Relaxed structures from a DFT study of As on Ga's site at the Ga core of the 90° Shockley partial in GaAs (F-43m)

They can include metastable forms and reference structures, such as a clean host or a free molecule. Learned potentials proposed many of the starting structures, and made any amorphous part.

The defect in the dipole's cell (As289Ga287), relaxed in r2SCAN:
576
Lattice="19.6274 -19.6999 0.0151 21.968 19.6999 -0.0305 0 0 16.0337" pbc="T T T"
As 20.427 -16.827 0.018
Ga 22.717 -15.996 0.022
As 15.676 -13.529 0.013
As 22.618 -13.539 0.014
Ga 17.998 -12.708 0.014
Ga 24.899 -12.678 0.009
As 10.98 -10.245 0.023
As 17.967 -10.247 0.006
As 24.874 -10.234 0.002
Ga 20.287 -9.433 0.005
As 27.199 -6.984 -0.002
Ga 22.641 -6.15 -0.002
Ga 29.504 -6.2 0.018
Ga 8.603 -6.101 0.018
As 29.562 -3.743 0.009
As 8.521 -3.64 0.022
Ga 3.809 -2.867 0.021
Ga 1.107 0.415 0.032
As 35.442 2.826 0.005
As 7.61 2.879 0.003
Ga 16.623 3.655 -0.01
Ga 23.473 3.709 -0.01
Ga 37.752 3.712 -0.008
As 16.671 6.114 0.001
As 30.601 6.109 0.029
As 23.581 6.164 -0.004
Ga 18.974 6.952 -0.007
Ga 25.912 6.98 0.002
Ga 32.937 6.964 0.001
As 12.13 9.405 -0.011
As 19.006 9.407 0.001
As 25.948 9.441 0
Ga 14.427 10.196 0.024
Ga 21.306 10.248 -0.007
Ga 28.275 10.269 0.012
As 21.273 12.707 -0.009
As 28.253 12.735 -0.003
Ga 16.686 13.458 -0.011
Ga 23.577 13.538 -0.01
As 23.471 15.995 -0.017
Ga 18.848 16.796 -0.019
As 3.45 -0.416 0.094
Ga 7.943 0.403 0.092
As 14.267 2.943 0.072
Ga 30.587 3.622 0.081
As 14.403 12.634 0.063
Ga 31.873 -3.018 0.206
As 13.627 0.59 0.362
As 32.432 -0.629 0.705
Ga 11.471 0.729 1.606
As 34.721 -0.619 1.743
Ga 12.173 -6.051 1.947
As 12.218 -3.563 1.866
Ga 14.642 -2.806 1.935
Ga 17.462 0.436 1.95
Ga 24.333 0.426 1.93
As 16.978 -16.817 2.015
Ga 19.282 -15.985 2.022
As 19.167 -13.533 2.015
As 26.036 -13.502 2.001
Ga 14.469 -12.74 2.018
Ga 21.472 -12.714 2.015
As 14.465 -10.256 2.01
As 21.438 -10.26 2.006
As 28.299 -10.248 1.994
Ga 30.611 -9.509 2.004
Ga 9.815 -9.386 2.031
Ga 16.799 -9.428 2.011
Ga 23.739 -9.432 2.009
As 30.605 -7.081 2.007
As 16.84 -6.958 2.006
As 23.77 -6.98 2
As 9.825 -6.893 2.02
Ga 19.179 -6.152 2.003
Ga 26.073 -6.169 2
As 5.028 -3.666 2.032
As 19.31 -3.693 2.002
As 26.171 -3.713 1.993
Ga 35.108 -3.038 2.004
Ga 21.647 -2.859 1.992
Ga 28.476 -2.927 2.012
As 28.799 -0.47 1.952
As 21.977 -0.412 1.972
Ga 39.271 0.43 1.976
As 4.23 2.871 2.013
As 17.709 2.874 2.012
As 24.637 2.873 1.983
As 10.882 3.054 1.976
Ga 34.152 3.576 2.008
Ga 20.024 3.698 1.993
Ga 27.01 3.67 1.997
Ga 6.48 3.759 1.983
Ga 13.158 3.841 2.049
As 27.087 6.14 2
As 34.1 6.078 1.996
As 20.118 6.15 2
As 13.255 6.253 2.018
Ga 29.435 6.946 2.04
Ga 8.689 7.024 1.962
Ga 15.569 6.969 2.008
Ga 22.43 6.986 1.999
As 15.578 9.406 2.022
As 22.467 9.443 2
As 29.461 9.434 2.016
Ga 17.866 10.232 2.005
Ga 24.784 10.272 2.001
As 17.829 12.68 2.005
As 24.76 12.733 1.997
Ga 20.113 13.518 1.996
Ga 27.08 13.573 2.003
As 20.003 15.972 1.985
Ga 22.282 16.814 1.984
As 21.957 19.271 1.993
Ga 32.892 -6.31 2.108
Ga 7.349 -2.783 2.068
As 15.109 -0.346 2.059
Ga 4.652 0.424 2.082
As 31.709 2.774 2.131
As 32.86 -3.882 2.224
As 7.042 -0.329 2.232
Ga 31.053 0.393 2.441
As 11.723 -0.38 3.784
Ga 11.16 -2.781 3.941
As 38.077 -0.432 3.919
Ga 27.661 0.399 3.917
Ga 35.694 0.414 3.879
As 20.434 -16.826 4.025
Ga 22.724 -15.995 4.034
As 15.673 -13.542 4.017
As 22.614 -13.545 4.021
Ga 17.996 -12.718 4.016
Ga 24.903 -12.719 4.021
As 10.98 -10.258 4.028
As 17.97 -10.259 4.008
As 24.863 -10.274 4.011
Ga 27.155 -9.47 4.005
Ga 13.303 -9.384 4.006
Ga 20.29 -9.442 4.009
As 20.33 -6.985 4.001
As 27.159 -7.039 4.004
As 13.32 -6.893 3.985
Ga 29.468 -6.327 4.011
Ga 22.643 -6.155 4.002
Ga 15.674 -6.093 3.998
Ga 8.667 -6.008 4.034
As 29.469 -3.912 4
As 36.236 -3.772 4.03
As 22.766 -3.7 3.992
As 15.763 -3.614 3.995
As 8.682 -3.501 4.043
Ga 3.784 -2.877 4.026
Ga 18.155 -2.851 3.994
Ga 25.079 -2.873 3.994
As 3.443 -0.422 4.032
As 18.466 -0.404 4.013
As 25.357 -0.421 3.967
Ga 1.125 0.42 4.004
Ga 20.84 0.417 3.986
As 28.15 2.828 4.024
As 14.263 2.881 3.997
As 21.146 2.867 3.995
As 35.412 2.857 3.996
As 7.541 3.004 4.025
Ga 16.566 3.686 4.013
Ga 23.482 3.7 3.99
Ga 37.749 3.699 3.982
Ga 9.793 3.867 4.014
As 16.673 6.137 4.015
As 23.589 6.162 3.997
As 9.821 6.282 3.979
Ga 32.938 6.947 4.009
Ga 12.122 7.032 4.025
Ga 18.976 6.957 4.006
Ga 25.921 6.987 4
As 19.007 9.409 4.006
As 12.123 9.454 4.018
As 25.965 9.457 4.001
Ga 14.437 10.188 4.037
Ga 21.305 10.248 4.005
Ga 28.297 10.3 4.011
As 21.269 12.704 4
As 28.301 12.784 4.003
Ga 16.686 13.478 4.017
Ga 23.571 13.531 3.999
As 23.455 15.986 3.991
Ga 18.85 16.815 3.981
Ga 14.018 0.42 4.101
Ga 30.57 3.61 4.129
As 30.595 6.098 4.072
As 14.421 12.617 4.075
Ga 31.685 -3.042 4.225
Ga 8.064 0.62 4.333
As 31.182 -0.645 4.737
Ga 10.274 0.617 5.434
As 28.874 -0.611 5.778
As 34.787 -0.48 5.931
Ga 39.248 0.418 5.935
As 10.922 2.946 5.946
As 16.954 -16.826 6.021
Ga 19.266 -15.999 6.026
As 19.157 -13.545 6.023
As 26.032 -13.498 6.044
Ga 14.505 -12.701 6.021
Ga 21.465 -12.726 6.026
As 21.431 -10.271 6.016
As 14.482 -10.232 6.007
As 28.298 -10.238 6.018
Ga 30.604 -9.476 6.04
Ga 9.815 -9.394 6.033
Ga 16.813 -9.419 6.005
Ga 23.731 -9.444 6.013
As 16.85 -6.957 5.988
As 23.758 -6.996 6.007
As 30.602 -7.049 6.041
As 9.825 -6.903 6.034
Ga 19.186 -6.152 5.998
Ga 26.061 -6.198 6.009
Ga 12.173 -6.058 6.016
As 26.135 -3.754 6.005
As 4.994 -3.701 6.024
As 19.315 -3.696 5.985
As 12.224 -3.572 6.021
Ga 28.432 -3.012 5.983
Ga 21.651 -2.864 5.992
Ga 35.079 -2.944 6.017
Ga 7.298 -2.811 6.032
Ga 14.636 -2.785 6.044
As 21.972 -0.416 5.981
Ga 17.322 0.415 6.046
Ga 24.297 0.437 5.979
As 4.215 2.876 6.034
As 17.69 2.86 6.01
As 24.617 2.882 6.002
Ga 13.214 3.733 6.01
Ga 20.01 3.685 5.999
Ga 26.976 3.698 6
Ga 34.23 3.689 6.038
As 20.119 6.144 6.008
As 13.247 6.176 6.008
As 27.073 6.16 6.012
As 34.152 6.153 6.012
Ga 8.688 7.031 6
Ga 15.55 6.96 6.024
Ga 22.431 6.974 6.003
Ga 29.418 6.972 6.048
As 15.572 9.4 6.04
As 22.466 9.432 6.006
As 29.454 9.45 6.024
Ga 17.866 10.219 6.012
Ga 24.781 10.256 6.006
As 17.837 12.664 6.009
As 24.748 12.715 6.002
Ga 20.115 13.527 6.003
Ga 27.063 13.545 6.002
As 20.005 15.985 5.991
Ga 22.287 16.825 5.994
As 21.974 19.285 5.975
Ga 32.899 -6.292 6.09
As 6.739 -0.402 6.127
Ga 4.46 0.413 6.076
As 31.905 2.82 6.148
Ga 6.473 3.761 6.053
As 32.868 -3.859 6.165
As 14.933 -0.337 6.205
Ga 32.553 0.434 6.443
As 10.179 -0.386 7.713
Ga 10.813 -2.776 7.933
As 25.505 -0.42 7.92
Ga 27.891 0.417 7.884
Ga 35.932 0.389 7.891
As 20.42 -16.827 8.038
Ga 22.708 -15.996 8.045
As 15.675 -13.531 8.03
As 22.615 -13.539 8.034
Ga 17.998 -12.713 8.026
Ga 24.896 -12.677 8.034
As 10.979 -10.251 8.041
As 17.968 -10.254 8.013
As 24.873 -10.234 8.024
Ga 13.313 -9.417 8.017
Ga 20.287 -9.438 8.017
Ga 27.173 -9.424 8.02
As 20.326 -6.981 8.006
As 27.197 -6.98 8.02
As 13.356 -6.945 7.995
Ga 22.642 -6.154 8.009
Ga 29.504 -6.2 8.04
Ga 8.593 -6.116 8.04
Ga 15.707 -6.148 8.003
As 36.228 -3.796 8.004
As 8.501 -3.659 8.045
As 15.838 -3.694 7.986
As 22.768 -3.695 7.998
As 29.56 -3.744 8.027
Ga 3.806 -2.866 8.041
Ga 18.197 -2.873 7.997
Ga 25.085 -2.86 7.999
As 18.549 -0.43 7.976
As 38.228 -0.437 7.974
Ga 20.867 0.419 7.978
As 35.441 2.825 8.022
As 7.619 2.879 8.024
As 21.143 2.869 8.004
As 28.182 2.858 7.983
As 14.352 3.001 8.026
Ga 16.637 3.746 8.018
Ga 23.473 3.707 8.005
Ga 37.751 3.71 8.009
Ga 9.859 3.78 7.967
As 30.599 6.106 8.046
As 9.83 6.213 7.984
As 16.707 6.181 8.024
As 23.581 6.162 8.012
Ga 12.129 6.984 8.013
Ga 19.001 6.988 8.014
Ga 25.91 6.978 8.018
Ga 32.936 6.96 8.018
As 12.129 9.413 8.013
As 19.021 9.435 8.019
As 25.945 9.438 8.016
Ga 14.427 10.203 8.045
Ga 21.318 10.263 8.011
Ga 28.271 10.262 8.029
As 21.278 12.718 8.008
As 28.244 12.726 8.015
Ga 16.686 13.462 8.007
Ga 23.581 13.543 8.008
As 23.47 15.998 8
Ga 18.849 16.797 7.999
As 3.442 -0.416 8.115
Ga 1.101 0.415 8.051
Ga 7.886 0.396 8.117
Ga 30.583 3.619 8.097
As 14.403 12.641 8.083
Ga 31.869 -3.018 8.223
Ga 13.869 0.619 8.276
As 32.423 -0.629 8.725
Ga 11.646 0.611 9.372
As 34.719 -0.617 9.763
As 12.248 -3.562 9.877
Ga 24.351 0.427 9.927
As 10.967 2.936 9.943
As 16.975 -16.817 10.035
Ga 19.278 -15.984 10.041
As 19.163 -13.532 10.033
As 26.039 -13.508 10.021
Ga 14.467 -12.744 10.036
Ga 21.468 -12.713 10.034
As 14.464 -10.262 10.029
As 21.434 -10.258 10.024
As 28.299 -10.252 10.015
Ga 30.613 -9.514 10.031
Ga 9.816 -9.384 10.049
Ga 16.803 -9.445 10.021
Ga 23.734 -9.429 10.027
As 30.605 -7.086 10.029
As 16.849 -6.984 10.013
As 23.765 -6.977 10.018
As 9.83 -6.893 10.037
Ga 19.183 -6.164 10.011
Ga 26.068 -6.164 10.018
Ga 12.181 -6.045 9.964
As 19.322 -3.708 10.004
As 26.164 -3.708 10.009
Ga 35.106 -3.035 10.023
Ga 21.654 -2.862 10
Ga 28.469 -2.926 10.026
Ga 14.7 -2.816 9.971
As 28.783 -0.469 9.959
As 15.234 -0.41 10
As 22.014 -0.417 9.959
Ga 17.524 0.402 10.008
Ga 39.274 0.43 9.998
As 4.229 2.871 10.032
As 17.719 2.862 10.016
As 24.641 2.876 9.998
Ga 34.15 3.574 10.026
Ga 6.483 3.749 10.001
Ga 20.021 3.695 10.014
Ga 27.01 3.677 10.012
Ga 13.213 3.817 10.012
As 27.087 6.145 10.018
As 34.097 6.075 10.014
As 13.268 6.235 10.032
As 20.127 6.15 10.017
Ga 8.693 7.018 9.981
Ga 15.572 6.98 10.03
Ga 22.435 6.987 10.018
As 15.579 9.415 10.043
As 22.47 9.444 10.017
As 29.462 9.435 10.033
Ga 17.868 10.237 10.024
Ga 24.785 10.272 10.019
As 17.83 12.684 10.023
As 24.759 12.732 10.015
Ga 20.115 13.521 10.014
Ga 27.078 13.57 10.023
As 20.004 15.974 10.003
Ga 22.283 16.815 10.004
As 21.96 19.272 10.017
Ga 32.89 -6.306 10.13
As 5.023 -3.67 10.052
Ga 7.344 -2.793 10.095
Ga 4.639 0.423 10.106
As 31.704 2.771 10.149
Ga 29.436 6.948 10.057
As 32.856 -3.876 10.247
As 7.019 -0.342 10.259
Ga 31.031 0.394 10.455
As 11.805 -0.354 11.694
Ga 11.206 -2.737 11.943
As 38.078 -0.433 11.938
Ga 27.65 0.407 11.92
Ga 35.696 0.413 11.894
As 20.433 -16.825 12.044
As 15.672 -13.541 12.036
As 22.612 -13.544 12.039
Ga 17.995 -12.717 12.035
Ga 24.901 -12.719 12.035
As 10.98 -10.258 12.046
As 17.968 -10.259 12.029
As 24.859 -10.273 12.028
Ga 27.152 -9.47 12.02
Ga 13.302 -9.382 12.024
Ga 20.286 -9.44 12.028
As 20.326 -6.983 12.02
As 27.154 -7.037 12.021
As 13.326 -6.894 12.002
Ga 29.464 -6.33 12.028
Ga 22.638 -6.15 12.019
Ga 15.69 -6.127 12.008
Ga 8.677 -5.994 12.049
As 29.459 -3.916 12.014
As 36.235 -3.773 12.047
As 15.808 -3.674 12.001
As 22.762 -3.695 12.011
Ga 3.785 -2.878 12.045
Ga 18.183 -2.865 12.002
Ga 25.075 -2.867 12.01
As 18.631 -0.435 11.994
As 25.351 -0.415 11.983
Ga 14.148 0.341 12.023
Ga 1.127 0.421 12.029
Ga 20.94 0.417 11.987
As 14.295 2.834 11.977
As 28.148 2.832 12.039
As 21.163 2.872 12.011
As 35.412 2.857 12.014
As 7.57 2.984 12.028
Ga 16.579 3.674 12.016
Ga 23.49 3.708 12.007
Ga 37.748 3.7 12
Ga 9.843 3.808 11.958
As 16.681 6.129 12.027
As 9.837 6.236 11.975
As 23.596 6.168 12.016
Ga 32.937 6.948 12.027
Ga 12.136 6.994 12.041
Ga 18.979 6.956 12.019
Ga 25.926 6.994 12.019
As 12.128 9.426 12.039
As 19.009 9.408 12.022
As 25.969 9.462 12.02
Ga 21.306 10.248 12.022
Ga 28.301 10.306 12.029
As 21.27 12.704 12.018
As 28.309 12.79 12.02
Ga 16.685 13.475 12.035
Ga 23.571 13.531 12.016
As 23.456 15.986 12.009
Ga 18.849 16.814 11.999
Ga 22.723 -15.995 12.051
As 8.708 -3.488 12.056
As 3.446 -0.423 12.062
Ga 30.569 3.612 12.146
As 30.594 6.1 12.089
Ga 14.435 10.184 12.057
As 14.42 12.614 12.094
Ga 31.672 -3.045 12.249
Ga 8.089 0.596 12.339
As 31.161 -0.641 12.769
Ga 10.339 0.601 13.382
As 28.859 -0.616 13.78
As 34.782 -0.481 13.942
As 10.913 2.934 13.95
As 16.955 -16.825 14.038
Ga 19.267 -15.997 14.045
As 19.156 -13.541 14.043
Ga 14.505 -12.698 14.039
Ga 21.464 -12.722 14.043
As 21.427 -10.267 14.035
As 28.301 -10.251 14.023
As 14.482 -10.229 14.025
Ga 9.82 -9.382 14.049
Ga 16.814 -9.418 14.031
Ga 23.728 -9.441 14.029
As 16.851 -6.959 14.017
As 23.754 -6.991 14.026
As 9.837 -6.888 14.048
Ga 26.057 -6.196 14.026
Ga 19.186 -6.15 14.021
Ga 12.184 -6.023 14.026
As 26.128 -3.751 14.023
As 5.003 -3.697 14.04
As 19.318 -3.694 14.013
As 12.265 -3.532 14.028
Ga 28.428 -3.02 13.999
Ga 21.655 -2.859 14.016
Ga 35.078 -2.945 14.032
Ga 7.313 -2.811 14.039
Ga 14.707 -2.75 14.004
As 21.996 -0.413 14.02
Ga 17.44 0.366 13.953
Ga 24.312 0.441 14.01
Ga 39.249 0.418 13.953
As 17.706 2.828 14.007
As 4.228 2.876 14.043
As 24.622 2.886 14.021
Ga 13.213 3.654 13.983
Ga 20.011 3.684 14.013
Ga 26.978 3.702 14.018
Ga 6.49 3.756 14.049
As 13.259 6.117 14.031
As 20.12 6.141 14.022
As 27.077 6.164 14.031
As 34.152 6.155 14.03
Ga 15.548 6.939 14.032
Ga 8.696 7.014 13.989
Ga 22.431 6.976 14.021
As 22.466 9.433 14.023
As 29.459 9.457 14.041
Ga 17.863 10.209 14.028
Ga 24.782 10.259 14.024
As 17.836 12.656 14.026
As 24.751 12.717 14.019
Ga 20.113 13.523 14.02
Ga 27.068 13.55 14.018
As 20.004 15.981 14.008
Ga 22.286 16.823 14.012
As 21.973 19.283 13.994
As 26.037 -13.503 14.052
Ga 30.606 -9.484 14.05
As 30.601 -7.055 14.055
Ga 32.898 -6.294 14.106
As 15.13 -0.349 14.086
Ga 4.485 0.415 14.096
Ga 34.231 3.691 14.055
Ga 29.421 6.979 14.065
As 15.57 9.382 14.056
As 32.867 -3.861 14.18
As 6.772 -0.4 14.15
As 31.906 2.823 14.164
Ga 32.551 0.437 14.462
As 10.275 -0.33 15.744
Ga 10.836 -2.741 15.938
Ga 27.903 0.417 15.917
Ga 35.928 0.389 15.903
Ga 13.313 -9.406 16.033
Ga 27.176 -9.43 16.027
As 20.324 -6.974 16.031
As 13.354 -6.931 16.008
Ga 15.702 -6.124 16.024
As 36.228 -3.8 16.018
As 15.828 -3.665 16.002
As 22.767 -3.69 16.025
Ga 18.192 -2.865 16.023
Ga 25.086 -2.859 16.023
As 18.543 -0.423 15.989
As 25.51 -0.418 15.952
As 38.224 -0.439 15.988
Ga 20.862 0.418 16.008
As 21.142 2.868 16.021
As 28.186 2.859 15.999
Ga 9.833 3.801 15.957
As 9.826 6.226 15.991
Ga 12.131 6.975 16.014
